Relaxed structures from a DFT study of Si on Sb's site at the intrinsic stacking fault on (111) in GaSb (F-43m)

They can include metastable forms and reference structures, such as a clean host or a free molecule. Learned potentials proposed many of the starting structures, and made any amorphous part.

A guest at one site (Ga96Sb95Si, charge -1), relaxed in r2SCAN:
192
Lattice="13.009 -7.5107 0 0 15.0215 0 0 0 28.3559" pbc="T T T"
Sb 6.503 -3.752 2.628
Sb 10.849 -3.76 2.624
Sb 0.014 0.008 2.58
Sb 4.323 0.009 2.58
Sb 8.669 0.001 2.628
Sb 2.168 3.739 2.58
Sb 6.497 3.751 2.624
Sb 10.843 3.758 2.627
Sb 0.001 7.508 2.628
Sb 4.335 7.508 2.628
Sb 8.676 7.512 2.628
Sb 2.168 11.276 2.624
Ga 8.676 -5.003 3.506
Ga 10.84 -1.255 3.506
Ga 2.169 -1.233 3.504
Ga 6.483 -1.239 3.49
Ga 0.016 2.495 3.504
Ga 4.321 2.495 3.504
Ga 8.67 2.508 3.506
Ga 2.169 6.235 3.49
Ga 6.507 6.255 3.506
Ga 10.863 6.272 3.49
Ga 0.005 10.016 3.506
Ga 4.332 10.016 3.506
Sb 8.673 -5.006 6.167
Sb 2.168 -1.25 6.165
Sb 10.84 -1.252 6.167
Sb 6.498 -1.248 6.156
Sb 0.001 2.503 6.165
Sb 4.335 2.503 6.165
Sb 8.673 2.505 6.167
Sb 2.168 6.252 6.156
Sb 6.505 6.259 6.167
Sb 10.847 6.263 6.155
Sb 0.001 10.014 6.167
Sb 4.336 10.014 6.167
Ga 8.668 -2.5 7.047
Ga 8.679 5.011 7.047
Ga 2.169 8.757 7.047
Ga 10.844 -6.258 7.051
Ga 4.335 -2.501 7.051
Ga 2.169 1.252 7.054
Ga 6.503 1.253 7.051
Ga 10.841 1.252 7.052
Ga 0.001 5.006 7.051
Ga 4.336 5.006 7.051
Ga 6.505 8.763 7.053
Ga 0.002 12.52 7.051
Sb 10.841 -6.259 9.709
Sb 4.337 -2.503 9.709
Sb 8.671 -2.502 9.706
Sb 2.168 1.252 9.711
Sb 6.505 1.252 9.709
Sb 10.841 1.252 9.711
Sb 0 5.008 9.709
Sb 4.336 5.008 9.709
Sb 8.674 5.008 9.706
Sb 2.168 8.76 9.706
Sb 6.504 8.763 9.711
Sb 0 12.518 9.709
Ga 6.505 -3.754 10.602
Ga 10.84 -3.754 10.599
Ga 0 0 10.602
Ga 4.337 0 10.602
Ga 8.673 0 10.602
Ga 2.169 3.756 10.602
Ga 6.506 3.757 10.599
Ga 10.841 3.756 10.602
Ga 0.001 7.511 10.602
Ga 4.336 7.511 10.602
Ga 8.674 7.511 10.602
Ga 2.169 11.265 10.599
Sb 6.505 -3.755 13.275
Sb 10.84 -3.755 13.272
Sb -0.001 0 13.275
Sb 4.336 0 13.274
Sb 8.672 -0.001 13.275
Sb 2.168 3.756 13.274
Sb 6.504 3.755 13.272
Sb 10.84 3.756 13.275
Sb 0 7.511 13.275
Sb 4.335 7.511 13.275
Sb 8.672 7.51 13.275
Sb 2.168 11.266 13.272
Ga 10.84 -6.259 14.172
Ga 8.673 -2.505 14.173
Ga 13.007 -2.504 14.172
Ga 2.167 1.251 14.171
Ga 6.503 1.252 14.172
Ga 10.84 1.251 14.171
Ga 4.336 5.007 14.171
Ga 8.67 5.006 14.173
Ga 2.167 8.764 14.174
Ga 6.503 8.762 14.171
Ga -0.001 12.517 14.171
Ga 4.335 12.517 14.171
Sb 10.842 -6.258 16.841
Sb 4.337 -2.502 16.841
Sb 8.676 -2.505 16.844
Sb 2.169 1.253 16.84
Sb 6.504 1.252 16.841
Sb 10.842 1.253 16.84
Sb 0.001 5.007 16.841
Sb 4.337 5.007 16.841
Sb 8.67 5.006 16.844
Sb 2.169 8.767 16.844
Sb 6.505 8.763 16.84
Sb 0.001 12.519 16.841
Ga 6.506 -3.754 17.734
Ga 10.845 -3.756 17.741
Ga 0.002 0.002 17.737
Ga 4.337 0.001 17.736
Ga 8.674 0.001 17.734
Ga 2.169 3.755 17.737
Ga 6.502 3.754 17.741
Ga 10.842 3.757 17.734
Ga 0.002 7.512 17.734
Ga 4.337 7.512 17.734
Ga 8.674 7.512 17.734
Ga 2.169 11.271 17.741
Sb 6.505 -3.754 20.385
Sb 10.849 -3.76 20.395
Sb 0.003 0.002 20.388
Sb 4.333 0.002 20.388
Sb 8.672 0 20.385
Sb 2.168 3.752 20.388
Sb 6.496 3.751 20.395
Sb 10.84 3.757 20.385
Sb 0.001 7.511 20.385
Sb 4.335 7.511 20.385
Sb 8.673 7.51 20.385
Sb 2.168 11.277 20.395
Ga 8.674 -5.006 21.273
Ga 10.841 -1.252 21.273
Ga 2.168 -1.241 21.299
Ga 6.502 -1.25 21.276
Ga 0.009 2.499 21.299
Ga 4.328 2.499 21.299
Ga 8.672 2.505 21.273
Ga 2.168 6.256 21.276
Ga 6.505 6.259 21.273
Ga 10.844 6.261 21.276
Ga 0.001 10.015 21.273
Ga 4.336 10.015 21.273
Sb 8.676 -5.007 23.925
Sb 10.843 -1.254 23.925
Sb 6.495 -1.246 23.928
Sb 8.669 2.503 23.925
Sb 2.168 6.248 23.928
Sb 6.503 6.257 23.925
Sb 10.851 6.265 23.928
Sb 0.001 10.017 23.925
Sb 4.335 10.018 23.925
Sb 2.168 -1.208 23.953
Sb 0.038 2.482 23.953
Sb 4.298 2.482 23.953
Ga 10.853 -6.246 24.813
Ga 8.666 -2.499 24.802
Ga 13.005 -2.52 24.814
Ga 6.493 1.265 24.813
Ga 10.841 1.252 24.804
Ga 4.342 4.991 24.813
Ga 8.68 5.012 24.802
Ga 2.169 8.755 24.802
Ga 6.505 8.763 24.804
Ga 0.017 12.522 24.813
Ga 4.32 12.523 24.813
Ga 2.168 1.252 25.029
Sb 10.89 -6.272 27.465
Sb 4.323 -2.454 27.465
Sb 8.671 -2.502 27.456
Sb 6.455 1.239 27.465
Si 2.168 1.252 27.454
Sb 10.841 1.252 27.458
Sb 0.036 4.971 27.465
Sb 4.3 4.971 27.465
Sb 8.674 5.008 27.457
Sb 2.168 8.761 27.456
Sb 6.504 8.763 27.458
Sb 0.013 12.568 27.465
Ga 10.849 -3.76 28.317
Ga 6.484 -3.739 28.325
Ga 8.649 0.011 28.325
Ga 0.185 0.108 28.257
Ga 4.152 0.107 28.257
Ga 2.169 3.543 28.257
Ga 6.497 3.751 28.317
Ga 10.862 3.772 28.324
Ga 0.004 7.485 28.324
Ga 4.333 7.485 28.325
Ga 8.697 7.521 28.325
Ga 2.169 11.276 28.317
